Relaxed structures: Fm-3m ScS(100) on Pm-3m TmIn3(100)

8 cells of ScS(100) on 5 of TmIn3(100), with [010] along [012]; the film is strained by −2.2% and −2.2% in the plane and +0.8% along its normal. The learned potential PET-MAD placed the film on the substrate, for up to three pairs of terminations. DFT then relaxed up to 6 Å on each side of the interface, with the rest of the substrate held and the rest of the film rigid, and the same atoms of each slab alone.

The interface (45 In, 40 S, 40 Sc and 15 Tm atoms), relaxed in r2SCAN+rVV10:
140
Lattice="4.5543 9.1086 0 -9.1086 4.5543 0 0 0 38.4" pbc="T T F"
In -4.548 2.274 6.64
In 0.006 2.274 6.64
In -6.828 4.551 6.639
In -2.274 4.551 6.639
In -4.548 6.828 6.64
In 0.006 6.828 6.64
In -6.828 9.106 6.639
In -2.274 9.106 6.639
In 2.28 9.106 6.639
In -4.548 11.382 6.64
In -2.277 2.278 8.988
In -6.831 6.832 8.988
In -2.277 6.832 8.988
In 2.277 6.832 8.988
In -2.277 11.387 8.988
Tm -4.554 4.553 9.128
Tm 0 4.553 9.128
Tm -4.554 9.107 9.128
Tm 0 9.107 9.128
Tm 4.555 9.107 9.128
In -4.554 2.277 11.393
In 0 2.277 11.393
In -6.831 4.554 11.393
In -2.277 4.554 11.393
In 2.277 4.554 11.393
In -4.554 6.831 11.393
In 0 6.831 11.393
In -2.277 9.109 11.393
In 2.277 9.109 11.393
In -4.554 11.386 11.393
In -2.273 2.264 13.671
Tm -4.55 4.537 13.676
Tm -9.089 4.559 13.676
Tm 0.003 4.554 13.664
In -6.816 6.835 13.673
In -2.289 6.83 13.673
In 2.277 6.847 13.675
Tm -4.557 9.127 13.674
Tm -0.017 9.107 13.674
In -2.277 11.387 13.666
In -0.058 6.833 15.949
In 0.068 2.282 15.954
In -6.762 4.539 15.987
In -2.269 4.492 15.951
In 2.282 4.618 15.953
In -4.55 6.835 15.977
In -2.346 9.128 15.984
In 2.278 9.117 15.977
In -0.017 11.32 15.983
In -4.537 11.457 15.987
In -2.241 2.134 18.172
Tm -4.411 4.385 18.227
Tm 0.012 4.556 18.197
Tm -8.939 4.7 18.235
In -2.413 6.793 18.153
In -6.672 6.867 18.172
In 2.238 6.984 18.152
Tm -0.177 8.98 18.235
Tm -4.686 9.287 18.245
In -2.279 11.398 18.535
S 0.033 4.588 20.913
S -3.471 3.627 20.971
S -8.111 5.636 20.978
S -0.925 8.094 20.969
S -5.567 10.104 20.975
Sc -1.222 2.348 21.114
Sc -2.208 5.847 21.103
Sc 1.295 6.828 21.104
S -4.518 6.873 21.075
Sc -6.836 7.885 21.116
S 2.323 9.138 21.075
Sc -5.811 4.627 21.231
Sc -3.221 9.116 21.23
Sc 0.077 10.435 21.222
Sc -4.543 12.399 21.238
S -2.233 11.422 21.347
Sc -3.393 3.514 23.63
Sc 0.037 4.588 23.561
Sc -7.996 5.713 23.637
Sc -1.035 8.021 23.628
Sc -5.64 10.216 23.634
S -1.132 2.336 23.724
S -2.216 5.76 23.72
S 1.207 6.842 23.72
Sc -4.518 6.87 23.663
S -6.819 7.975 23.724
Sc 2.318 9.143 23.662
S -5.682 4.614 23.78
S -3.348 9.121 23.78
S 0.064 10.31 23.777
Sc -2.236 11.421 23.818
S -4.538 12.53 23.783
Sc -1.1 2.313 26.352
S -3.377 3.452 26.352
Sc -5.654 4.59 26.352
S 0.039 4.59 26.352
S -7.931 5.729 26.352
Sc -2.238 5.729 26.352
S -4.516 6.868 26.352
Sc 1.177 6.868 26.352
Sc -6.793 8.006 26.352
S -1.1 8.006 26.352
Sc -3.377 9.145 26.352
S 2.316 9.145 26.352
S -5.654 10.283 26.352
Sc 0.039 10.283 26.352
S -2.238 11.422 26.352
Sc -4.516 12.56 26.352
S -1.101 2.308 28.901
S -5.656 4.585 28.901
S -2.24 5.723 28.901
S 1.176 6.862 28.901
S -6.794 8.001 28.901
S -3.378 9.139 28.901
S 0.037 10.278 28.901
S -4.517 12.555 28.901
Sc -3.377 3.446 29.008
Sc 0.039 4.585 29.008
Sc -7.931 5.723 29.008
Sc -4.515 6.862 29.008
Sc -1.1 8.001 29.008
Sc 2.316 9.139 29.008
Sc -5.654 10.278 29.008
Sc -2.238 11.416 29.008
Sc -1.099 2.307 31.368
Sc -5.653 4.584 31.368
Sc -2.238 5.723 31.368
Sc 1.178 6.862 31.368
Sc -6.792 8 31.368
Sc -3.376 9.139 31.368
Sc 0.039 10.277 31.368
Sc -4.515 12.554 31.368
S -3.377 3.446 31.716
S 0.039 4.585 31.716
S -7.931 5.723 31.716
S -4.516 6.862 31.716
S -1.1 8 31.716
S 2.316 9.139 31.716
S -5.654 10.277 31.716
S -2.239 11.416 31.716

The strained slab of Fm-3m ScS(100) alone (40 S and 40 Sc atoms), relaxed in r2SCAN+rVV10:
80
Lattice="4.5543 9.1086 0 -9.1086 4.5543 0 0 0 24" pbc="T T F"
S -3.37 3.456 6.579
S 0.045 4.595 6.579
S -7.924 5.733 6.579
S -4.509 6.872 6.579
S -1.093 8.01 6.579
S 2.322 9.149 6.579
S -5.647 10.287 6.579
S -2.232 11.426 6.579
Sc -1.093 2.317 6.958
Sc -5.647 4.595 6.958
Sc -2.232 5.733 6.958
Sc 1.184 6.872 6.958
Sc -6.786 8.01 6.958
Sc -3.37 9.149 6.958
Sc 0.045 10.287 6.958
Sc -4.509 12.564 6.958
Sc -3.37 3.457 9.288
Sc 0.045 4.595 9.288
Sc -7.925 5.734 9.287
Sc -4.509 6.872 9.287
Sc -1.094 8.011 9.287
Sc 2.322 9.15 9.288
Sc -5.648 10.288 9.287
Sc -2.232 11.427 9.287
S -1.093 2.318 9.45
S -5.648 4.595 9.45
S -2.232 5.734 9.45
S 1.184 6.873 9.45
S -6.786 8.011 9.45
S -3.371 9.15 9.45
S 0.045 10.288 9.45
S -4.509 12.565 9.45
Sc -1.094 2.322 12.004
S -3.371 3.46 12.004
Sc -5.648 4.599 12.004
S 0.045 4.599 12.004
S -7.925 5.737 12.004
Sc -2.232 5.737 12.004
S -4.509 6.876 12.004
Sc 1.184 6.876 12.004
Sc -6.786 8.014 12.004
S -1.094 8.015 12.004
Sc -3.371 9.153 12.004
S 2.322 9.153 12.004
S -5.648 10.292 12.004
Sc 0.045 10.292 12.004
S -2.232 11.43 12.004
Sc -4.509 12.569 12.004
S -1.095 2.316 14.553
S -5.649 4.593 14.553
S -2.234 5.732 14.553
S 1.182 6.871 14.553
S -6.788 8.009 14.553
S -3.372 9.148 14.553
S 0.043 10.286 14.553
S -4.511 12.563 14.553
Sc -3.371 3.455 14.66
Sc 0.045 4.593 14.66
Sc -7.925 5.732 14.66
Sc -4.509 6.871 14.66
Sc -1.093 8.009 14.66
Sc 2.322 9.148 14.66
Sc -5.648 10.286 14.66
Sc -2.232 11.425 14.66
Sc -1.093 2.316 17.02
Sc -5.647 4.593 17.02
Sc -2.232 5.731 17.02
Sc 1.184 6.87 17.02
Sc -6.786 8.009 17.02
Sc -3.37 9.147 17.02
Sc 0.046 10.286 17.02
Sc -4.509 12.563 17.02
S -3.371 3.455 17.369
S 0.045 4.593 17.369
S -7.925 5.732 17.369
S -4.51 6.87 17.369
S -1.094 8.009 17.369
S 2.322 9.147 17.369
S -5.648 10.286 17.369
S -2.232 11.425 17.369

The interface (45 In, 40 S, 40 Sc and 15 Tm atoms), relaxed in r2SCAN+rVV10:
140
Lattice="4.5543 9.1086 0 -9.1086 4.5543 0 0 0 38.4" pbc="T T F"
In -2.281 2.277 6.524
In -6.835 6.831 6.524
In -2.281 6.831 6.524
In 2.273 6.831 6.524
In -2.281 11.386 6.524
Tm -4.559 4.555 6.667
Tm -0.005 4.555 6.667
Tm -4.559 9.109 6.667
Tm -0.005 9.109 6.667
Tm 4.549 9.109 6.667
In -4.559 2.279 8.902
In -0.005 2.279 8.902
In -6.837 4.554 8.904
In -2.283 4.554 8.904
In 2.271 4.554 8.904
In -4.559 6.834 8.902
In -0.005 6.833 8.902
In -2.283 9.108 8.904
In 2.271 9.108 8.904
In -4.559 11.388 8.902
Tm 0 0 11.24
In -2.277 2.277 11.24
Tm -4.554 4.554 11.24
Tm 0 4.554 11.24
In -6.831 6.831 11.24
In -2.277 6.831 11.24
In 2.277 6.831 11.24
Tm -4.554 9.109 11.24
Tm 0 9.109 11.24
In -2.277 11.386 11.24
In -4.554 2.278 13.482
In 0.016 2.265 13.511
In -6.844 4.54 13.511
In -2.266 4.538 13.5
In 2.278 4.555 13.482
In -4.57 6.822 13.499
In 0.017 6.843 13.5
In -2.287 9.126 13.5
In 2.291 9.125 13.511
In -4.569 11.399 13.511
Tm -4.55 4.534 15.688
Tm 0.023 4.559 15.687
Tm -4.575 9.107 15.688
Tm -0.002 9.132 15.688
Tm 0.001 0.002 15.789
In -2.276 6.833 15.823
In -2.295 2.277 15.904
In 2.281 6.814 15.905
In -6.832 6.853 15.904
In -2.257 11.39 15.905
In -0.139 2.365 18.149
In -2.227 4.617 18.149
In -6.746 4.698 18.148
In -4.494 6.787 18.149
In -0.058 6.884 18.148
In 2.195 8.971 18.15
In -2.325 9.053 18.149
In -4.553 2.281 18.175
In 2.279 4.557 18.175
In -4.412 11.305 18.15
Sc 0.002 0.007 20.197
Sc -2.275 6.839 20.466
Sc -1.154 3.415 21.059
Sc -5.699 5.72 21.051
Sc 1.151 7.96 21.062
Sc -3.394 10.264 21.062
Sc -4.551 2.285 21.233
Sc 2.28 4.562 21.233
S -2.218 1.124 21.282
S -6.884 3.447 21.282
S -3.426 4.601 21.276
S -0.036 5.689 21.276
S -7.99 6.783 21.282
S 3.442 6.895 21.282
S -4.513 7.99 21.276
S -1.123 9.078 21.275
Sc -2.283 1.149 23.846
Sc 1.144 2.295 23.847
Sc -6.82 3.422 23.847
S -1.137 3.424 23.842
S -5.691 5.703 23.841
S 1.143 7.977 23.842
S -3.411 10.257 23.842
Sc -5.692 11.386 23.846
S 0.003 0.009 23.905
S -4.551 2.286 23.862
Sc -3.421 4.548 23.852
S 2.28 4.563 23.862
Sc 0.018 5.693 23.851
S -2.274 6.84 23.875
Sc -4.566 7.987 23.852
Sc -1.127 9.132 23.851
Sc 0.003 0.009 26.5
S -2.274 1.147 26.5
Sc -4.551 2.286 26.5
S 1.142 2.286 26.5
S -6.828 3.425 26.5
Sc -1.135 3.425 26.5
S -3.413 4.563 26.5
Sc 2.28 4.563 26.5
Sc -5.69 5.702 26.5
S 0.003 5.702 26.5
Sc -2.274 6.84 26.5
S 3.419 6.84 26.5
S -4.551 7.979 26.5
Sc 1.142 7.979 26.5
S -1.135 9.117 26.5
Sc -3.413 10.256 26.5
S 0.002 0.004 29.049
S -4.553 2.281 29.049
S -1.137 3.419 29.049
S 2.279 4.558 29.049
S -5.691 5.696 29.049
S -2.275 6.835 29.049
S 1.14 7.974 29.049
S -3.414 10.251 29.049
Sc -2.274 1.142 29.155
Sc -6.828 3.419 29.155
Sc -3.412 4.558 29.155
Sc 0.003 5.696 29.155
Sc -7.967 6.835 29.155
Sc -4.551 7.973 29.155
Sc -1.135 9.112 29.155
Sc -5.689 11.389 29.155
Sc -4.55 2.28 31.516
Sc -1.135 3.419 31.516
Sc -9.105 4.557 31.516
Sc -5.689 5.696 31.516
Sc -2.273 6.835 31.516
Sc 1.142 7.973 31.516
Sc -6.828 9.112 31.516
Sc -3.412 10.25 31.516
S -2.274 1.142 31.864
S -6.828 3.419 31.864
S -3.413 4.558 31.864
S 0.003 5.696 31.864
S -7.967 6.835 31.864
S -4.551 7.973 31.864
S -1.135 9.112 31.864
S -5.69 11.389 31.864
